Relaxed crystal structures

Ba2Ti2Te5 (I4/mmm), relaxed in r2SCAN:
{"group": "I4/mmm", "cell": {"a": 4.891, "c": 24.54}, "sites": [["Ba", "4e", 0, 0, 0.4216], ["Ti", "4e", 0, 0, 0.25], ["Te", "2a", 0, 0, 0], ["Te", "8g", 0, 0.5, 0.1816]]}

Ba2Ti2Te5 (P21/m), relaxed in r2SCAN:
{"group": "P2_1/m", "cell": {"a": 8.666, "b": 4.345, "c": 16.846, "beta": 98.1}, "sites": [["Ba", "2e", 0.7527, 0.25, 0.5098], ["Ba", "2e", 0.3478, 0.25, 0.234], ["Ti", "2e", 0.9344, 0.25, 0.0679], ["Ti", "2e", 0.8236, 0.75, 0.2794], ["Te", "2e", 0.776, 0.75, 0.9838], ["Te", "2e", 0.7055, 0.25, 0.1798], ["Te", "2e", 0.5559, 0.75, 0.3722], ["Te", "2e", 0.0524, 0.75, 0.1773], ["Te", "2e", 1.009, 0.25, 0.3712]]}

Ba2Ti2Te5 (P-1), relaxed in r2SCAN:
{"group": "P-1", "cell": {"a": 12.011, "b": 11.998, "c": 6.607, "alpha": 85.6, "beta": 94.58, "gamma": 40.94}, "sites": [["Ba", "2i", 0.4655, 0.4139, 0.3205], ["Ba", "2i", 0.7035, 0.7386, 0.2247], ["Ti", "2i", 0.049, 0.1555, 0.046], ["Ti", "2i", 0.0505, 0.1459, 0.4993], ["Te", "2i", 1.0878, 0.576, 0.2888], ["Te", "2i", 0.1413, 0.8824, 0.2895], ["Te", "2i", 0.2546, 0.1325, 0.3078], ["Te", "2i", 0.7383, 0.4156, 0.1984], ["Te", "2i", 0.6713, 0.0636, 0.1456]]}

Ba2Ti2Te5 (Pm), relaxed in r2SCAN:
{"group": "Pm", "cell": {"a": 6.919, "b": 7.394, "c": 24.272, "beta": 90.02}, "sites": [["Te", "1a", 0.667, 0, 0], ["Te", "1b", 0.6682, 0.5, -0.0001], ["Te", "2c", 0.1662, 0.25, -0.0031], ["Ti", "1a", 0.0153, 0, 0.0729], ["Ti", "1b", 0.0038, 0.5, 0.0734], ["Ti", "2c", 0.4805, 0.2512, 0.072], ["Ti", "1a", 0.972, 0, 0.9244], ["Ti", "1b", 0.9845, 0.5, 0.9246], ["Ti", "2c", 0.5132, 0.2494, 0.9238], ["Te", "1a", 0.3224, 0, 0.142], ["Te", "1b", 0.3245, 0.5, 0.1416], ["Te", "2c", 0.8197, 0.2474, 0.1375], ["Te", "1a", 0.32, 0, 0.8612], ["Te", "1b", 0.3207, 0.5, 0.8603], ["Te", "2c", 0.8232, 0.2517, 0.8537], ["Ba", "1a", 0.5808, 0, 0.282], ["Ba", "1b", 0.0738, 0.5, 0.2815], ["Te", "1a", 0.0794, 0, 0.2855], ["Te", "1b", 0.5761, 0.5, 0.2843], ["Ba", "1a", 0.0789, 0, 0.4279], ["Ba", "1b", 0.5771, 0.5, 0.4275], ["Te", "1a", 0.5788, 0, 0.4261], ["Te", "1b", 0.0771, 0.5, 0.4256], ["Ba", "1a", 0.5782, 0, 0.5716], ["Ba", "1b", 0.078, 0.5, 0.571], ["Te", "1a", 0.0782, 0, 0.5732], ["Te", "1b", 0.5779, 0.5, 0.5729], ["Ba", "1a", 0.0767, 0, 0.7175], ["Ba", "1b", 0.5779, 0.5, 0.7175], ["Te", "1a", 0.5778, 0, 0.7143], ["Te", "1b", 0.0777, 0.5, 0.7132]]}

Ba2Ti2Te5 (P-1), relaxed in r2SCAN:
{"group": "P-1", "cell": {"a": 6.986, "b": 7.382, "c": 48.063, "alpha": 87.8, "beta": 89, "gamma": 90}, "sites": [["Ti", "2i", 0.2968, 0.1251, 0.9988], ["Ti", "2i", 0.2955, 0.6257, 0.9986], ["Ti", "2i", 0.2236, 0.1073, 0.0699], ["Ti", "2i", 0.2239, 0.6078, 0.0696], ["Ti", "2i", 0.1833, 0.0898, 0.1409], ["Ti", "2i", 0.1659, 0.5896, 0.1411], ["Ti", "2i", 0.7394, 0.3438, 0.1394], ["Ti", "2i", 0.7395, 0.8363, 0.1394], ["Te", "2i", 0.5718, 0.115, 0.0392], ["Te", "2i", 0.5707, 0.6153, 0.039], ["Te", "2i", 0.0711, 0.367, 0.0313], ["Te", "2i", 0.0706, 0.8673, 0.0313], ["Te", "2i", 0.8888, 0.0993, 0.1023], ["Te", "2i", 0.8842, 0.5996, 0.1014], ["Te", "2i", 0.385, 0.3499, 0.1069], ["Te", "2i", 0.3851, 0.8465, 0.1069], ["Te", "2i", 0.5297, 0.0824, 0.1703], ["Te", "2i", 0.5312, 0.5823, 0.1704], ["Te", "2i", 0.0274, 0.3272, 0.1777], ["Te", "2i", 0.0275, 0.8338, 0.1777], ["Ba", "2i", 0.7806, 0.0643, 0.2432], ["Ba", "2i", 0.2787, 0.5643, 0.2435], ["Te", "2i", 0.2816, 0.0637, 0.2457], ["Te", "2i", 0.7787, 0.5638, 0.2452], ["Ba", "2i", 0.272, 0.0458, 0.3173], ["Ba", "2i", 0.7716, 0.5458, 0.3171], ["Te", "2i", 0.7721, 0.046, 0.3164], ["Te", "2i", 0.2717, 0.546, 0.3165], ["Ba", "2i", 0.7632, 0.0275, 0.3899], ["Ba", "2i", 0.2631, 0.5276, 0.39], ["Te", "2i", 0.2632, 0.0274, 0.3904], ["Te", "2i", 0.763, 0.5275, 0.3903], ["Ba", "2i", 0.2544, 0.0092, 0.4635], ["Ba", "2i", 0.7544, 0.5091, 0.4634], ["Te", "2i", 0.7544, 0.0092, 0.4633], ["Te", "2i", 0.2544, 0.5092, 0.4633]]}

Ba2Ti2Te5 (P2/c), relaxed in r2SCAN:
{"group": "P2/c", "cell": {"a": 6.897, "b": 52.685, "c": 6.897, "beta": 90.61}, "sites": [["Ti", "2e", 0, 0.0193, 0.25], ["Ti", "2e", 0, 0.9457, 0.25], ["Ti", "2e", 0, 0.0894, 0.25], ["Ti", "2e", 0, 0.8708, 0.25], ["Ti", "2e", 0, 0.1645, 0.25], ["Ti", "2e", 0, 0.8042, 0.25], ["Ti", "2f", 0.5, 0.9451, 0.25], ["Ti", "2f", 0.5, 0.1657, 0.25], ["Te", "4g", 0.2442, 0.018, 0.5836], ["Te", "4g", 0.2507, 0.0546, 0.0812], ["Te", "4g", 0.2413, 0.0916, 0.584], ["Te", "4g", 0.242, 0.1275, 0.0858], ["Te", "4g", 0.2551, 0.1644, 0.5803], ["Te", "4g", 0.2409, 0.2005, 0.0748], ["Te", "4g", 0.2385, 0.2618, 0.5148], ["Ba", "4g", 0.2581, 0.2658, 0.0092], ["Ba", "4g", 0.2467, 0.3307, 0.5042], ["Te", "4g", 0.2534, 0.3321, 0.0045], ["Ba", "4g", 0.2508, 0.399, 0.0012], ["Te", "4g", 0.2491, 0.3986, 0.5013], ["Ba", "4g", 0.2498, 0.4662, 0.5004], ["Te", "4g", 0.2502, 0.4664, 0.0005]]}

Ba2Ti2Te5 (P212121), relaxed in r2SCAN:
{"group": "P2_12_12_1", "cell": {"a": 10.346, "b": 15.333, "c": 15.715}, "sites": [["Ba", "4a", 0.0497, 0.0606, 0.4934], ["Ba", "4a", 0.2093, 0.4327, 0.3111], ["Ba", "4a", 0.237, 0.2022, 0.7643], ["Ba", "4a", 0.2485, 0.17, 0.2147], ["Ti", "4a", 0.0065, 0.7556, 0.5024], ["Ti", "4a", 0.0267, 0.0541, 0.9935], ["Ti", "4a", 0.0369, 0.8589, 0.9922], ["Ti", "4a", 0.2495, 0.364, 0.0033], ["Te", "4a", 0.017, 0.2472, 0.3723], ["Te", "4a", 0.0444, 0.7272, 0.8712], ["Te", "4a", 0.0509, 0.38, 0.1264], ["Te", "4a", 0.0624, 0.3914, 0.872], ["Te", "4a", 0.0737, 0.6403, 0.3674], ["Te", "4a", 0.0757, 0.6495, 0.64], ["Te", "4a", 0.1644, 0.9568, 0.1169], ["Te", "4a", 0.1723, 0.9641, 0.8754], ["Te", "4a", 0.1889, 0.4429, 0.5289], ["Te", "4a", 0.2364, 0.1819, 0.9924]]}
